Relaxed structures: Fm-3m K2SnCl6(100) on Pmc21 AlGaN2(010) [wurtzite (10-10)]

2 cells of K2SnCl6(100) on 6 of AlGaN2(010), with [010] along [100]; the film is strained by +3.0% and −4.6% in the plane and +1.6% along its normal. The learned potential PET-MAD placed the film on the substrate, for up to three pairs of terminations. DFT then relaxed up to 6 Å on each side of the interface, with the rest of the substrate held and the rest of the film rigid, and the same atoms of each slab alone.

The interface (48 Al, 48 Cl, 48 Ga, 16 K, 96 N and 8 Sn atoms), relaxed in r2SCAN+rVV10:
264
Lattice="9.4244 0 0 0 10.1755 0 0 0 56" pbc="T T F"
N 0 1.965 7.061
N 3.142 1.965 7.061
N 6.283 1.965 7.061
N 0 7.053 7.061
N 3.142 7.053 7.061
N 6.283 7.053 7.061
Ga 0 0.17 7.275
Ga 3.141 0.17 7.275
Ga 6.282 0.17 7.275
Ga 0 5.258 7.275
Ga 3.141 5.258 7.275
Ga 6.282 5.258 7.275
Al 1.572 2.531 7.824
Al 4.713 2.531 7.824
Al 7.855 2.531 7.824
Al 1.572 7.619 7.824
Al 4.713 7.619 7.824
Al 7.855 7.619 7.824
N 1.571 4.422 7.93
N 4.713 4.422 7.93
N 7.854 4.422 7.93
N 1.571 9.51 7.93
N 4.713 9.51 7.93
N 7.854 9.51 7.93
Al 1.571 0.012 9.749
Al 4.712 0.012 9.749
Al 7.854 0.012 9.749
N 1.57 1.895 9.665
N 4.712 1.895 9.665
N 7.853 1.895 9.665
Al 1.571 5.1 9.749
Al 4.712 5.1 9.749
Al 7.854 5.1 9.749
N 1.57 6.983 9.665
N 4.712 6.983 9.665
N 7.853 6.983 9.665
Ga 0 2.53 10.593
Ga 3.141 2.53 10.593
Ga 6.282 2.53 10.593
N 0 4.499 10.575
N 3.141 4.499 10.575
N 6.282 4.499 10.575
Ga 0 7.618 10.593
Ga 3.141 7.618 10.593
Ga 6.282 7.618 10.593
N 0 9.587 10.575
N 3.141 9.587 10.575
N 6.282 9.587 10.575
Ga 0 0.002 12.433
Ga 3.141 0.002 12.433
Ga 6.283 0.002 12.433
Ga 0 5.09 12.433
Ga 3.141 5.09 12.433
Ga 6.283 5.09 12.433
N 0 1.963 12.462
N 3.141 1.963 12.462
N 6.283 1.963 12.462
N 0 7.051 12.462
N 3.141 7.051 12.462
N 6.283 7.051 12.462
Al 1.571 2.544 13.334
Al 4.712 2.544 13.334
Al 7.854 2.544 13.334
Al 1.571 7.632 13.334
Al 4.712 7.632 13.334
Al 7.854 7.632 13.334
N 1.571 4.433 13.371
N 4.712 4.433 13.371
N 7.854 4.433 13.371
N 1.571 9.52 13.371
N 4.712 9.52 13.371
N 7.854 9.52 13.371
Al 1.571 0 15.136
Al 4.712 0 15.136
Al 7.854 0 15.136
N 1.571 1.889 15.099
N 4.712 1.889 15.099
N 7.854 1.889 15.099
Al 1.571 5.088 15.136
Al 4.712 5.088 15.136
Al 7.854 5.088 15.136
N 1.571 6.976 15.099
N 4.712 6.976 15.099
N 7.854 6.976 15.099
Ga 0 2.546 16.037
Ga 3.141 2.546 16.037
Ga 6.283 2.546 16.037
N 0 4.507 16.008
N 3.141 4.507 16.008
N 6.283 4.507 16.008
Ga 0 7.634 16.037
Ga 3.141 7.634 16.037
Ga 6.283 7.634 16.037
N 0 9.595 16.008
N 3.141 9.595 16.008
N 6.283 9.595 16.008
Ga 0 0.002 17.868
Ga 3.141 0.002 17.868
Ga 6.283 0.002 17.868
N 0 1.963 17.897
N 3.141 1.963 17.897
N 6.283 1.963 17.897
Ga 0 5.09 17.868
Ga 3.141 5.09 17.868
Ga 6.283 5.09 17.868
N 0 7.051 17.897
N 3.141 7.051 17.897
N 6.283 7.051 17.897
Al 1.571 2.544 18.769
Al 4.712 2.544 18.769
Al 7.854 2.544 18.769
N 1.571 4.433 18.806
N 4.712 4.433 18.806
N 7.854 4.433 18.806
Al 1.571 7.632 18.769
Al 4.712 7.632 18.769
Al 7.854 7.632 18.769
N 1.571 9.52 18.806
N 4.712 9.52 18.806
N 7.854 9.52 18.806
N 1.571 1.889 20.534
N 4.712 1.889 20.534
N 7.854 1.889 20.534
N 1.571 6.976 20.534
N 4.712 6.976 20.534
N 7.854 6.976 20.534
Al 1.571 0 20.571
Al 4.712 0 20.571
Al 7.854 0 20.571
Al 1.571 5.088 20.571
Al 4.712 5.088 20.571
Al 7.854 5.088 20.571
N 0 4.507 21.443
N 3.141 4.507 21.443
N 6.283 4.507 21.443
N 0 9.595 21.443
N 3.141 9.595 21.443
N 6.283 9.595 21.443
Ga 0 2.546 21.473
Ga 3.141 2.546 21.473
Ga 6.283 2.546 21.473
Ga 0 7.634 21.473
Ga 3.141 7.634 21.473
Ga 6.283 7.634 21.473
N 0.001 1.958 23.34
N 3.151 1.958 23.332
N 6.279 1.959 23.332
Ga 3.144 5.077 23.307
Ga 6.285 5.072 23.321
Ga 9.42 5.077 23.304
N 0.003 7.044 23.318
N 3.133 7.046 23.331
N 6.287 7.043 23.325
Ga 0.002 10.168 23.324
Ga 3.141 10.172 23.308
Ga 6.288 10.173 23.308
Al 4.712 7.641 24.142
Al 1.584 2.548 24.172
Al 4.716 2.557 24.194
Al 7.844 2.553 24.178
N 1.568 4.435 24.218
N 4.705 4.44 24.233
N 7.864 4.436 24.237
Al 1.556 7.649 24.167
Al 7.866 7.645 24.155
N 1.583 9.531 24.246
N 4.715 9.527 24.231
N 7.847 9.53 24.243
N 7.881 6.959 25.94
N 1.601 1.882 25.988
N 4.72 1.883 26.006
N 7.832 1.878 25.991
Al 1.571 5.062 26.027
N 1.541 6.963 25.98
N 4.707 6.96 25.954
Al 4.705 5.065 26.075
Al 7.86 5.066 26.081
Al 1.579 10.165 26.097
Al 4.72 10.162 26.051
Al 7.855 10.161 26.095
Ga 0.001 2.668 26.628
Ga 3.127 7.772 26.592
Ga 6.305 7.75 26.585
Ga 9.41 7.8 26.744
Ga 3.159 2.693 26.759
Ga 6.282 2.703 26.771
N 6.283 4.524 26.812
N 0.007 9.619 26.829
N 0.022 4.477 26.868
N 3.12 4.53 26.851
N 3.167 9.568 26.878
N 6.27 9.551 26.872
Cl 8.795 7.058 29.013
Cl 3.062 2.042 29.209
Cl 6.484 2.029 29.252
K 1.596 4.857 29.34
K 4.803 9.441 29.305
Cl 4.837 5.202 29.863
Cl 0.081 0.278 30.521
Cl 2.374 7.792 30.73
Sn 4.808 3.026 30.79
Sn 9.412 8.176 31.152
Cl 7.01 8.313 31.622
Cl 4.661 0.816 31.913
Cl 9.367 5.843 31.988
Cl 2.927 3.663 32.244
Cl 6.506 3.53 32.435
Cl 0.393 8.786 33.538
K 7.258 0.651 33.758
K 2.4 0.958 34.026
Cl 0.018 3.178 33.973
K 2.256 6.135 34.033
Cl 4.633 8.312 33.96
K 7.093 6.088 34.053
Cl 4.739 0.643 36.395
Cl 9.37 0.819 36.401
Cl 2.399 3.235 36.393
Cl 6.997 3.315 36.4
Sn 9.41 3.274 36.397
Cl 0.027 5.73 36.395
Cl 4.658 5.906 36.401
Cl 7.111 8.323 36.393
Cl 2.285 8.403 36.4
Sn 4.698 8.362 36.397
Cl 9.413 3.276 38.839
Cl 4.701 8.363 38.839
K 2.34 0.728 38.902
K 7.052 0.732 38.91
K 2.34 5.82 38.91
K 7.052 5.816 38.902
Cl 4.695 3.271 38.972
Cl 9.407 8.359 38.972
Cl 0.027 0.643 41.413
Cl 4.658 0.819 41.418
Cl 7.111 3.235 41.41
Cl 2.285 3.315 41.417
Sn 4.698 3.274 41.414
Cl 4.739 5.73 41.413
Cl 9.37 5.906 41.418
Cl 2.399 8.323 41.41
Cl 6.997 8.403 41.417
Sn 9.41 8.362 41.414
K 2.337 0.732 43.876
K 7.048 0.729 43.93
Cl 4.699 3.275 43.859
K 2.335 5.817 43.93
K 7.049 5.82 43.876
Cl 9.411 8.363 43.859
Cl 9.408 3.279 44.033
Cl 4.696 8.367 44.033
Cl 4.764 0.621 46.412
Cl 9.344 0.829 46.392
Cl 0.052 5.709 46.412
Cl 4.632 5.917 46.392
Cl 2.411 3.194 46.47
Cl 6.983 3.347 46.474
Sn 9.409 3.269 46.486
Cl 7.123 8.282 46.47
Cl 2.271 8.435 46.474
Sn 4.697 8.357 46.486
K 2.334 0.73 48.377
K 7.046 5.818 48.377
Cl 9.409 3.257 48.943
Cl 4.697 8.345 48.943

The strained slab of Fm-3m K2SnCl6(100) alone (48 Cl, 16 K and 8 Sn atoms), relaxed in r2SCAN+rVV10:
72
Lattice="9.4244 0 0 0 10.1755 0 0 0 33.6" pbc="T T F"
Cl 4.708 3.27 6.762
Cl 9.42 8.358 6.762
K 7.063 0.744 7.33
K 2.351 5.832 7.33
Cl 7.145 3.212 9.226
Sn 4.719 3.289 9.22
Cl 2.293 3.368 9.237
Cl 2.433 8.299 9.226
Sn 0.006 8.377 9.22
Cl 7.005 8.455 9.237
Cl 0.072 0.641 9.288
Cl 4.654 0.848 9.318
Cl 4.784 5.729 9.288
Cl 9.366 5.936 9.318
Cl 4.725 3.304 11.671
Cl 0.013 8.392 11.671
K 2.356 0.75 11.772
K 7.071 0.749 11.823
K 2.359 5.837 11.823
K 7.068 5.838 11.772
Cl 0 3.288 11.852
Cl 4.712 8.376 11.852
Cl 4.759 0.662 14.29
Cl 9.39 0.837 14.296
Sn 0.006 3.293 14.292
Cl 2.419 3.254 14.288
Cl 7.018 3.334 14.295
Cl 0.047 5.749 14.29
Cl 4.678 5.925 14.296
Cl 7.132 8.342 14.288
Cl 2.305 8.422 14.295
Sn 4.718 8.381 14.292
Cl 0.009 3.295 16.734
Cl 4.721 8.382 16.734
K 2.36 0.747 16.797
K 7.072 0.751 16.805
K 2.36 5.839 16.805
K 7.072 5.835 16.797
Cl 4.715 3.29 16.867
Cl 0.003 8.378 16.867
Cl 0.047 0.662 19.308
Cl 4.678 0.837 19.313
Cl 2.305 3.334 19.312
Sn 4.718 3.293 19.309
Cl 7.132 3.254 19.305
Cl 4.759 5.749 19.308
Cl 9.39 5.925 19.313
Cl 2.419 8.342 19.305
Sn 0.006 8.381 19.309
Cl 7.018 8.422 19.312
K 7.068 0.748 21.826
K 2.357 0.751 21.772
Cl 4.719 3.294 21.754
K 2.356 5.836 21.826
K 7.069 5.839 21.772
Cl 0.006 8.382 21.754
Cl 0.004 3.298 21.928
Cl 4.716 8.386 21.928
Cl 4.784 0.64 24.307
Cl 9.364 0.848 24.287
Cl 0.072 5.728 24.307
Cl 4.652 5.936 24.287
Cl 2.432 3.213 24.365
Sn 0.005 3.288 24.381
Cl 7.003 3.366 24.369
Cl 7.144 8.301 24.365
Sn 4.717 8.376 24.381
Cl 2.291 8.454 24.369
K 2.354 0.749 26.272
K 7.066 5.837 26.272
Cl 0.005 3.276 26.838
Cl 4.717 8.364 26.838
